Relaxed point defects in Tl6Si2O7 (P-3)

Each is one defect in a periodic cell, named by the atoms that it adds and removes. Nearby atoms may have rearranged, and its site needn't be the most stable one. Unless it was free, the lattice is the bulk crystal's, which may come from another functional.

Si in place of one O atom (O27Si9Tl24, charge +2), loosely relaxed in r2SCAN:
60
Lattice="9.7365 0 0 4.8683 8.4321 0 0 0 15.8488" pbc="T T T"
Tl 2.086 2.102 0.84
Tl 6.212 0.712 1.046
Tl 6.255 5.276 1.015
O 8.65 4.641 1.164
O 9.471 7.229 1.24
O 11.252 5.215 1.791
Si 9.629 5.738 1.871
O 4.339 1.863 2.172
Tl 13.576 6.977 2.625
Tl 8.456 2.746 2.984
O 6.182 3.688 2.971
Si 11.719 4.162 3.05
O 3.644 4.335 3.092
Tl 7.984 8.273 3.064
Si 4.728 3.044 3.194
Si 9.617 5.703 4.272
O 11.19 5.07 4.394
O 4.596 2.431 4.718
O 8.563 4.665 4.948
Tl 6.255 5.507 4.917
O 9.579 7.19 4.936
Tl 6.543 0.28 5.2
Tl 1.58 2.149 5.245
Si 4.736 2.711 6.377
O 5.965 3.752 6.634
O 3.284 3.292 6.839
Tl 8.4 3.079 6.948
Tl 12.559 5.694 6.854
O 5.05 1.224 6.976
Tl 8.154 7.859 7.022
O 11.116 4.946 8.653
O 8.405 4.708 8.769
Tl 6.008 5.333 8.806
Tl 1.956 2.535 8.921
O 9.548 7.149 8.935
Tl 6.444 0.452 8.976
Si 9.72 5.555 9.235
O 6.05 3.785 10.717
Tl 8.335 2.928 10.844
O 3.37 3.362 10.817
Tl 12.679 5.741 10.83
O 5.075 1.257 10.92
O 9.834 5.366 10.884
Tl 8.095 8.096 10.895
Si 4.847 2.833 11.267
Si 9.754 5.527 12.535
Tl 6.495 0.272 12.901
Tl 1.886 2.599 12.895
O 4.916 2.984 12.922
Tl 6.227 5.431 12.915
O 9.517 7.104 12.865
O 8.503 4.597 13.016
O 11.189 4.989 13.098
Si 4.864 2.798 14.568
O 5.018 1.196 14.856
Tl 8.167 7.811 14.863
Tl 8.564 3.035 14.95
O 3.415 3.382 15.049
Tl 12.551 5.741 14.984
O 6.139 3.643 15.137

Si in place of one O atom (O27Si9Tl24, charge +4), loosely relaxed in r2SCAN:
60
Lattice="9.7365 0 0 4.8683 8.4321 0 0 0 15.8488" pbc="T T T"
Tl 2.122 2.512 0.787
Tl 6.503 0.393 0.895
Tl 6.228 5.251 0.928
O 11.343 4.947 1.011
O 8.644 4.525 1.171
O 9.667 7.033 1.299
Si 9.911 5.457 1.588
Tl 12.981 5.695 2.712
Tl 8.116 8.148 2.748
Tl 8.241 2.701 2.754
O 5.18 1.243 2.945
O 3.399 3.306 2.905
O 6.056 3.759 3.283
O 10.091 5.228 3.284
Si 4.803 2.73 3.491
Tl 1.595 2.216 4.294
Tl 6.248 5.614 4.744
Si 10.046 5.806 4.792
Tl 6.388 0.374 4.952
O 9.236 7.16 4.972
O 4.537 2.471 5.128
O 9.765 4.493 5.817
O 2.636 3.785 6.432
Si 4.204 3.161 6.589
Si 11.225 4.924 6.578
O 5.204 4.412 6.857
Tl 7.765 3.135 6.992
Tl 4.009 6.837 6.983
Tl 7.817 8.129 7.007
O 4.126 1.975 7.679
O 10.942 5.217 8.152
Tl 6.036 0.643 8.726
O 8.383 4.64 8.798
O 9.237 7.215 8.81
Si 9.606 5.663 9.085
Tl 2.058 2.401 9.177
Tl 6.092 5.509 9.177
O 6.116 3.682 10.649
O 10.137 5.45 10.625
O 5.019 1.21 10.812
Tl 8.4 2.757 10.775
O 3.426 3.404 10.908
Tl 7.988 8.132 11.021
Tl 12.83 5.807 11.057
Si 4.896 2.78 11.243
Si 9.846 5.505 12.289
O 8.64 4.465 12.635
O 9.466 7.042 12.68
Tl 6.48 0.23 12.833
O 5.096 2.808 12.884
O 11.274 5.048 12.929
Tl 6.376 5.317 12.92
Tl 1.951 2.637 12.969
Si 4.974 2.718 14.538
Tl 8.662 2.994 14.823
O 5.025 1.132 14.932
O 3.559 3.421 14.943
Tl 12.67 5.818 14.863
Tl 8.276 7.747 14.89
O 6.274 3.539 15.097

Si in place of one O atom (O27Si9Tl24, charge -2), loosely relaxed in r2SCAN:
60
Lattice="9.7365 0 0 4.8683 8.4321 0 0 0 15.8488" pbc="T T T"
O 9.66 6.928 0.371
O 8.609 4.435 0.904
Tl 1.948 2.591 0.983
Tl 6.37 0.299 1.067
Tl 6.269 5.366 1.068
O 11.215 4.971 1.202
Si 9.706 5.581 1.276
O 3.502 3.294 2.71
Tl 13.083 5.835 2.716
O 9.322 6.072 2.815
O 6.174 3.572 2.858
O 5.032 1.097 3.029
Tl 8.465 2.732 3.028
Tl 7.749 8.345 3.029
Si 4.879 2.698 3.323
Si 9.373 5.874 4.478
O 8.544 4.495 4.819
Tl 6.799 0.372 4.94
O 4.723 2.889 4.974
Tl 1.966 3.186 5.006
Tl 6.171 5.399 4.959
O 8.483 7.132 5.018
Si 11.585 6.003 5.113
Si 4.932 2.75 6.622
Tl 8.58 2.874 6.758
O 5.156 1.165 6.942
O 6.222 3.676 7.006
Tl 7.972 8.205 7.095
O 3.563 3.324 7.279
Tl 13.068 5.872 7.446
O 8.737 4.449 8.672
Tl 6.475 0.266 8.801
Tl 6.356 5.392 8.861
O 9.482 7.08 8.939
Tl 1.981 2.654 8.982
O 11.317 5.099 9.174
Si 9.759 5.527 9.337
O 5.122 1.259 10.668
Tl 8.344 2.888 10.804
Tl 8.061 8.153 10.815
O 6.088 3.798 10.86
O 3.424 3.364 10.974
O 9.393 5.393 10.96
Tl 12.859 5.791 10.996
Si 4.904 2.755 11.268
Si 9.619 5.608 12.589
O 5.007 2.545 12.912
Tl 1.792 2.724 12.92
O 9.355 7.196 12.863
Tl 6.409 0.218 12.986
O 11.134 5.15 12.961
Tl 6.223 5.442 13.046
O 8.481 4.655 13.251
Si 4.822 2.764 14.551
O 3.351 3.418 14.792
Tl 8.403 2.877 14.943
Tl 8.02 7.99 14.907
O 6.031 3.757 15
Tl 12.525 5.843 15.049
O 4.967 1.259 15.145

Si in place of one O atom (O27Si9Tl24, charge +3, atomic moments summing to 0.5 μB), loosely relaxed in r2SCAN:
60
Lattice="9.7365 0 0 4.8683 8.4321 0 0 0 15.8488" pbc="T T T"
Tl 6.414 0.393 0.914
Tl 1.973 2.514 0.908
Tl 6.076 5.332 0.905
O 8.48 4.556 1.023
O 11.184 4.953 1.022
O 9.521 7.058 1.267
Si 9.729 5.47 1.528
Tl 8.142 2.822 2.745
Tl 12.876 5.77 2.687
O 5.054 1.336 2.863
Tl 8.025 8.156 2.866
O 3.224 3.365 3.034
O 5.891 3.864 3.238
O 9.719 5.189 3.221
Si 4.683 2.799 3.484
Si 10.304 5.968 4.53
Tl 1.546 2.328 4.622
Tl 6.414 0.544 4.824
Tl 6.638 5.447 4.949
O 9.496 7.295 4.913
O 4.529 2.442 5.122
O 10.433 4.868 5.763
Tl 13.625 7.009 5.941
Si 4.416 3.031 6.665
O 2.942 3.833 6.695
O 5.659 4.029 6.929
Si 11.706 5.162 6.856
Tl 8.18 3.115 6.979
Tl 7.964 7.999 6.986
O 4.253 1.773 7.665
O 11.022 5.063 8.348
Tl 6.192 0.64 8.753
O 8.383 4.689 8.767
O 9.418 7.191 8.843
Tl 5.955 5.502 8.966
Tl 2.029 2.274 9.059
Si 9.656 5.619 9.142
O 6.012 3.743 10.688
O 10.043 5.386 10.722
Tl 8.299 2.832 10.781
O 3.345 3.252 10.832
O 5.108 1.187 10.878
Tl 12.764 5.672 11.036
Tl 8.089 8.076 10.979
Si 4.845 2.755 11.252
Si 9.786 5.458 12.382
O 8.519 4.491 12.721
O 9.503 7.015 12.772
Tl 6.502 0.212 12.879
O 4.938 2.865 12.901
Tl 6.248 5.357 12.876
Tl 1.877 2.515 12.991
O 11.188 4.907 13.002
Si 4.871 2.712 14.553
Tl 8.524 2.98 14.825
O 5.004 1.116 14.886
Tl 12.57 5.752 14.882
Tl 8.191 7.767 14.873
O 3.436 3.336 15.014
O 6.146 3.564 15.111

Si in place of one O atom (O27Si9Tl24, charge +1, atomic moments summing to 0.3 μB), loosely relaxed in r2SCAN:
60
Lattice="9.7365 0 0 4.8683 8.4321 0 0 0 15.8488" pbc="T T T"
Tl 2.11 2.098 0.897
Tl 6.245 0.691 1.042
Tl 6.239 5.322 0.978
O 8.675 4.615 1.213
O 9.466 7.214 1.236
O 11.261 5.223 1.806
Si 9.639 5.735 1.896
O 4.384 1.934 2.133
Tl 13.56 7.327 2.765
Tl 8.41 2.74 2.998
O 6.201 3.75 2.992
Si 11.768 4.201 3.059
O 3.678 4.381 3.128
Tl 8.1 8.311 3.134
Si 4.753 3.085 3.195
Si 9.621 5.676 4.303
O 11.189 5.039 4.422
O 4.63 2.435 4.703
O 8.561 4.609 4.925
Tl 6.248 5.536 4.905
O 9.587 7.121 5.046
Tl 1.554 2.139 5.152
Tl 6.661 0.137 5.297
Si 4.709 2.708 6.363
O 5.938 3.743 6.654
O 3.246 3.314 6.771
Tl 12.584 5.701 6.824
Tl 8.368 3.061 6.931
O 4.954 1.239 7.017
Tl 8.141 7.868 7.029
O 11.127 4.961 8.631
O 8.414 4.708 8.76
Tl 6.018 5.326 8.78
Tl 6.441 0.463 8.909
Tl 1.955 2.539 8.852
O 9.552 7.151 8.948
Si 9.729 5.555 9.224
O 6.032 3.777 10.706
Tl 8.32 2.92 10.827
O 3.352 3.347 10.769
Tl 12.675 5.72 10.824
O 5.064 1.246 10.888
O 9.855 5.343 10.872
Tl 8.086 8.094 10.883
Si 4.823 2.82 11.236
Si 9.758 5.512 12.522
O 9.497 7.087 12.844
Tl 6.46 0.259 12.903
Tl 1.878 2.608 12.924
O 4.857 2.96 12.889
O 8.513 4.568 12.995
Tl 6.235 5.391 12.954
O 11.198 5 13.095
Si 4.843 2.766 14.537
O 4.952 1.161 14.821
Tl 8.132 7.779 14.884
Tl 8.57 3.031 14.991
O 3.415 3.384 15.041
Tl 12.567 5.744 15.034
O 6.146 3.583 15.067

Si in place of one O atom (O27Si9Tl24, charge -1, atomic moments summing to 0.5 μB), relaxed in r2SCAN:
60
Lattice="9.7365 0 0 4.8683 8.4321 0 0 0 15.8488" pbc="T T T"
O 9.724 6.932 0.344
Tl 1.981 2.521 0.912
O 8.5 4.546 0.932
Tl 6.361 0.353 1.05
Tl 6.145 5.281 1.093
O 11.158 4.885 1.189
Si 9.693 5.603 1.27
O 3.492 3.299 2.711
O 6.171 3.515 2.849
Tl 12.894 5.711 2.785
O 9.405 6.139 2.816
O 4.978 1.072 3.047
Tl 8.475 2.731 2.97
Tl 7.697 8.343 3.048
Si 4.863 2.674 3.329
Si 9.351 5.876 4.458
O 8.552 4.481 4.763
Tl 6.177 5.391 4.944
Tl 6.74 0.376 4.959
O 4.713 2.891 4.974
Tl 1.975 3.048 5.021
O 8.458 7.109 5.03
Si 11.544 5.909 5.227
Si 4.948 2.754 6.621
Tl 8.572 2.894 6.772
O 5.214 1.17 6.922
O 6.227 3.703 6.986
Tl 7.991 8.226 7.118
O 3.576 3.305 7.289
Tl 3.431 5.835 7.521
O 8.764 4.472 8.647
Tl 6.499 0.284 8.842
Tl 6.424 5.386 8.886
O 9.504 7.1 8.917
Tl 1.984 2.661 9.013
O 11.348 5.125 9.127
Si 9.79 5.548 9.312
O 5.122 1.281 10.661
O 6.112 3.811 10.846
Tl 8.072 8.167 10.814
Tl 8.369 2.904 10.862
O 9.439 5.409 10.936
O 3.438 3.397 10.96
Tl 12.851 5.812 11.036
Si 4.915 2.781 11.255
Si 9.631 5.625 12.568
O 9.373 7.213 12.847
O 5.015 2.581 12.902
Tl 1.815 2.722 12.911
Tl 6.412 0.254 12.986
O 11.14 5.156 12.961
Tl 6.214 5.455 13.05
O 8.483 4.673 13.217
Si 4.822 2.773 14.542
O 3.36 3.444 14.791
Tl 8.042 7.95 14.905
Tl 8.424 2.937 14.958
O 6.047 3.738 15.015
Tl 12.47 5.859 15.018
O 4.938 1.26 15.122

Tl in place of one O atom (O27Si8Tl25, charge +1), loosely relaxed in r2SCAN:
60
Lattice="9.7365 0 0 4.8683 8.4321 0 0 0 15.8488" pbc="T T T"
O 8.498 4.565 0.902
Tl 6.354 0.431 1.009
Tl 6.09 5.367 0.982
O 9.419 7.121 0.957
Tl 1.895 2.605 1.117
Si 9.767 5.542 1.217
O 4.933 1.261 2.833
O 6.067 3.724 2.829
O 10.108 5.383 2.841
Tl 8.356 2.829 2.925
O 3.369 3.473 2.887
Tl 7.976 8.083 2.978
Tl 12.823 5.846 3.131
Si 4.804 2.813 3.299
Si 9.83 5.543 4.492
O 9.451 7.096 4.81
O 8.617 4.525 4.879
Tl 6.401 0.287 4.968
O 4.843 2.801 4.952
Tl 6.317 5.375 4.976
Tl 1.885 2.694 5.071
O 11.269 5.109 5.126
Si 4.856 2.778 6.612
Tl 8.095 7.911 6.932
O 5.011 1.206 7.027
Tl 8.507 2.981 6.993
O 3.436 3.423 7.081
O 6.14 3.68 7.055
Tl 12.627 5.857 7.084
Tl 6.38 0.403 8.936
Tl 1.962 2.559 8.872
O 8.476 4.586 8.933
O 11.163 5.006 8.904
Tl 6.074 5.304 8.921
O 9.449 7.123 8.859
Si 9.702 5.583 9.339
O 3.32 3.306 10.78
Tl 8.324 2.849 10.864
O 6.017 3.691 10.881
Tl 12.671 5.704 10.934
Tl 7.979 8.055 10.851
O 4.996 1.178 11.007
O 9.734 5.651 11
Si 4.753 2.761 11.324
Si 9.651 5.557 12.646
Tl 6.197 5.311 12.943
Tl 6.265 0.197 12.985
Tl 1.808 2.656 13
O 4.649 2.923 12.969
O 8.45 4.514 13.008
O 11.108 5.025 13.15
O 9.332 7.08 13.153
Tl 14.234 7.972 14.059
Si 4.743 2.794 14.616
O 4.942 1.202 14.926
Tl 8.381 2.919 14.935
O 6.045 3.675 15.037
Tl 7.981 8.003 14.985
O 3.328 3.375 15.173
Tl 12.181 5.713 15.298

Tl in place of one O atom (O27Si8Tl25, charge +3), loosely relaxed in r2SCAN:
60
Lattice="9.7365 0 0 4.8683 8.4321 0 0 0 15.8488" pbc="T T T"
Tl 6.52 0.44 0.795
Tl 1.96 2.566 0.793
O 9.552 7.104 0.835
O 11.232 4.978 0.931
Tl 6.131 5.305 0.969
O 8.535 4.61 1.176
Si 9.804 5.595 1.39
Tl 8.023 8.207 2.386
O 5.083 1.213 2.804
Tl 12.84 5.624 2.757
Tl 8.177 2.887 2.961
O 3.207 3.171 3.024
O 9.996 5.803 3.075
O 5.851 3.792 3.164
Si 4.711 2.673 3.435
Si 9.315 5.83 4.53
Tl 1.794 1.894 4.595
Tl 6.333 0.265 4.805
O 8.281 4.677 4.834
O 4.604 2.335 5.083
Tl 5.948 5.503 5.055
O 9.208 7.273 5.159
Tl 11.266 4.862 6.149
Si 4.644 2.923 6.65
O 3.489 4.075 6.82
Tl 8.407 2.911 6.864
O 6.094 3.625 6.886
Tl 7.768 8.03 7.179
O 4.326 1.664 7.621
Tl 13.419 6.79 7.743
O 11.206 5.445 8.346
O 8.632 4.62 8.632
Tl 6.134 0.605 8.825
Tl 2.183 2.695 8.919
Tl 6.296 5.204 8.892
O 9.27 7.235 8.964
Si 9.771 5.688 9.112
O 3.548 3.497 10.724
O 6.267 3.636 10.687
O 10.089 5.381 10.707
Tl 8.575 2.803 10.778
O 5.043 1.244 10.917
Tl 12.839 5.845 11.012
Tl 7.984 8.16 10.954
Si 4.952 2.839 11.227
Si 9.878 5.529 12.356
O 9.507 7.08 12.692
Tl 6.507 0.269 12.806
O 8.697 4.493 12.794
Tl 6.416 5.376 12.845
Tl 2 2.693 12.928
O 4.969 3.025 12.869
O 11.344 5.102 12.947
Si 4.948 2.808 14.517
Tl 8.181 7.922 14.666
O 5.07 1.204 14.792
Tl 8.603 3.019 14.885
Tl 12.705 5.86 14.878
O 3.53 3.436 15.022
O 6.24 3.635 15.072

Tl in place of one O atom (O27Si8Tl25, charge -1), relaxed in r2SCAN:
60
Lattice="9.7365 0 0 4.8683 8.4321 0 0 0 15.8488" pbc="T T T"
O 11.092 4.924 0.677
Tl 1.899 2.523 0.824
Tl 6.232 5.489 0.902
O 9.426 7.057 0.917
Tl 6.441 0.288 0.977
O 8.47 4.504 1.01
Si 9.724 5.507 1.323
Tl 13.031 5.771 2.277
O 3.338 3.328 2.662
O 5.077 1.276 2.764
Tl 8.012 8.167 2.841
O 5.983 3.848 2.865
Tl 8.245 2.921 2.997
O 9.917 5.49 2.969
Si 4.777 2.812 3.217
Si 9.738 5.657 4.613
Tl 1.767 2.94 4.795
O 4.658 2.75 4.876
Tl 6.178 5.623 4.906
O 9.334 7.231 4.884
Tl 6.331 0.41 5.03
O 8.52 4.653 5.022
Tl 12.484 5.923 5.326
Si 4.708 2.982 6.525
Tl 8.383 2.943 6.798
O 3.313 3.739 6.908
O 6.026 3.879 6.866
Tl 7.985 8.035 6.938
O 4.8 1.473 7.145
Tl 13.112 6.341 8.127
Tl 6.321 0.437 8.743
O 8.772 4.414 8.686
Tl 2.031 2.796 8.835
O 9.414 7.085 8.82
Tl 6.39 5.406 8.897
O 11.281 5.161 9.314
Si 9.716 5.57 9.346
O 6.139 3.689 10.699
O 5.125 1.164 10.771
Tl 8.403 2.834 10.773
O 3.462 3.308 10.893
O 9.243 5.552 10.95
Tl 8.043 8.095 10.853
Si 4.938 2.72 11.227
Tl 12.951 5.753 11.235
Si 9.595 5.528 12.575
Tl 1.82 2.562 12.817
O 11.076 4.921 12.823
Tl 6.475 0.179 12.922
O 5.096 2.696 12.875
Tl 6.236 5.394 12.984
O 9.46 7.085 13.041
O 8.444 4.563 13.205
Si 4.87 2.732 14.517
O 3.365 3.297 14.782
Tl 12.651 5.746 14.762
Tl 8.069 7.981 14.88
O 5.059 1.191 15.005
Tl 8.416 2.896 14.964
O 6.038 3.729 15.055

Tl in place of one O atom (O27Si8Tl25, charge -3), loosely relaxed in r2SCAN:
60
Lattice="9.7365 0 0 4.8683 8.4321 0 0 0 15.8488" pbc="T T T"
O 8.53 4.629 0.659
O 11.145 5.136 0.81
Tl 1.853 2.687 0.935
Tl 6.247 5.553 0.859
O 9.41 7.199 0.962
Tl 6.444 0.338 1.126
Si 9.664 5.619 1.275
Tl 13.125 5.905 2.302
O 3.417 3.417 2.67
Tl 7.862 8.429 2.79
O 5.093 1.35 2.901
O 6.057 3.916 2.874
O 9.525 5.437 2.915
Tl 8.367 2.964 3.121
Si 4.835 2.912 3.285
Si 9.455 5.854 4.533
O 8.632 7.25 4.711
Tl 6.867 0.745 4.902
O 4.669 2.997 4.946
Tl 1.921 3.231 4.951
Tl 6.13 5.608 4.994
O 8.552 4.624 5.142
Tl 12.005 6.251 5.111
Si 4.86 2.829 6.598
O 5.146 1.247 6.892
Tl 8.457 2.929 6.868
Tl 8.003 8.185 6.88
O 6.078 3.813 7.055
O 3.441 3.285 7.246
Tl 3.396 5.766 7.725
Tl 6.514 0.189 8.634
O 9.503 7.001 8.689
Tl 1.914 2.518 8.946
O 8.636 4.409 8.955
Tl 6.354 5.498 8.983
O 11.235 4.934 9.194
Si 9.74 5.538 9.36
O 5.168 1.124 10.702
O 6.061 3.699 10.735
Tl 8.308 2.734 10.786
Tl 8.107 8.065 10.77
O 3.407 3.187 10.915
Tl 12.837 5.632 10.999
O 9.554 5.857 10.99
Si 4.911 2.648 11.216
Si 9.67 5.488 12.605
Tl 1.803 2.436 12.878
O 5.07 2.585 12.865
O 8.438 4.472 12.938
O 11.107 4.787 12.882
Tl 6.234 5.365 12.899
Tl 6.462 0.118 13.014
O 9.542 6.933 13.335
Si 4.863 2.725 14.506
O 3.363 3.301 14.763
Tl 12.628 5.745 14.773
Tl 8.4 2.891 14.906
Tl 8.043 8.008 14.918
O 6.027 3.767 14.968
O 5.078 1.214 15.064

Tl in place of one O atom (O27Si8Tl25, charge +2, atomic moments summing to 0.5 μB), loosely relaxed in r2SCAN:
60
Lattice="9.7365 0 0 4.8683 8.4321 0 0 0 15.8488" pbc="T T T"
Tl 6.373 0.467 0.949
O 8.427 4.628 0.896
Tl 5.97 5.347 0.957
O 9.384 7.198 0.952
Tl 1.986 2.363 1.196
Si 9.607 5.641 1.264
O 4.965 1.297 2.712
O 6.052 3.783 2.807
O 10.162 5.402 2.78
Tl 8.33 2.844 2.929
O 3.362 3.468 2.871
Tl 8.003 8.145 3.071
Tl 12.882 5.855 3.212
Si 4.813 2.824 3.257
Si 9.859 5.561 4.451
O 9.531 7.125 4.748
O 8.61 4.58 4.795
O 4.864 2.722 4.905
Tl 6.48 0.324 5.003
Tl 6.311 5.432 5.004
Tl 1.877 2.661 5.079
O 11.274 5.087 5.091
Si 4.873 2.779 6.569
Tl 8.156 7.908 6.949
O 5.052 1.223 7.035
Tl 8.528 3.041 6.991
O 3.443 3.42 7.011
O 6.144 3.714 6.987
Tl 12.606 5.84 7.095
Tl 1.962 2.496 8.798
O 9.523 7.123 8.844
Tl 6.446 0.421 8.929
O 11.15 4.943 8.898
Tl 6.054 5.32 8.908
O 8.453 4.625 8.955
Si 9.718 5.579 9.341
O 3.321 3.195 10.709
Tl 8.077 8.061 10.839
Tl 8.28 2.883 10.869
O 5.982 3.74 10.947
Tl 12.683 5.627 10.878
O 9.763 5.685 11.005
O 5.105 1.174 11.101
Si 4.749 2.749 11.349
Si 9.658 5.548 12.644
Tl 1.772 2.522 12.847
Tl 6.098 5.407 12.91
Tl 6.415 0.194 12.999
O 4.499 2.969 12.978
O 8.38 4.597 12.984
O 11.066 4.886 13.152
O 9.477 7.068 13.21
Si 4.696 2.798 14.61
Tl 14.219 7.972 14.838
O 4.956 1.209 14.9
Tl 8.333 2.985 14.851
Tl 8.018 8.001 14.867
O 5.992 3.707 15.001
O 3.294 3.319 15.256
Tl 11.974 5.502 15.274

Tl in place of one O atom (O27Si8Tl25, charge -2, atomic moments summing to 0.4 μB), relaxed in r2SCAN:
60
Lattice="9.7365 0 0 4.8683 8.4321 0 0 0 15.8488" pbc="T T T"
O 11.061 5.066 0.632
Tl 1.906 2.666 0.921
O 8.461 4.533 0.907
Tl 6.231 5.537 0.89
O 9.343 7.129 0.996
Tl 6.365 0.368 1.077
Si 9.671 5.559 1.301
Tl 13.046 5.99 2.052
O 4.96 1.462 2.749
O 3.296 3.565 2.732
O 9.79 5.403 2.947
Tl 7.913 8.307 2.861
O 5.961 3.989 2.961
Tl 8.254 3.052 3.105
Si 4.713 2.985 3.28
Si 9.778 5.807 4.563
O 9.306 7.371 4.741
Tl 6.492 0.528 4.833
O 4.557 2.88 4.937
Tl 11.525 3.138 4.985
Tl 6.181 5.696 4.978
Tl 12.531 6.181 5.027
O 8.665 4.789 5.189
Si 4.779 2.88 6.592
Tl 8.364 2.952 6.784
O 6.021 3.881 6.928
Tl 8.099 8.067 6.868
O 5.076 1.325 7.005
O 3.373 3.405 7.221
Tl 13.099 5.855 7.905
Tl 6.459 0.266 8.733
O 8.647 4.376 8.753
O 9.492 6.999 8.793
Tl 6.353 5.468 8.912
Tl 1.951 2.549 8.982
O 11.207 4.937 9.295
Si 9.687 5.482 9.356
O 6.089 3.679 10.642
O 5.182 1.118 10.801
Tl 8.33 2.78 10.77
Tl 8.099 8.052 10.833
O 3.436 3.194 10.933
O 9.256 5.569 10.968
Tl 12.916 5.658 11.093
Si 4.947 2.674 11.227
Si 9.603 5.451 12.592
O 11.064 4.784 12.791
Tl 1.798 2.451 12.86
O 5.169 2.742 12.871
Tl 6.499 0.124 12.96
Tl 6.227 5.352 12.959
O 9.519 6.984 13.138
O 8.42 4.495 13.177
Si 4.877 2.72 14.507
Tl 12.684 5.724 14.647
O 3.364 3.268 14.75
Tl 8.058 7.967 14.876
O 5.063 1.166 14.958
Tl 8.4 2.863 14.988
O 6.021 3.712 15.097
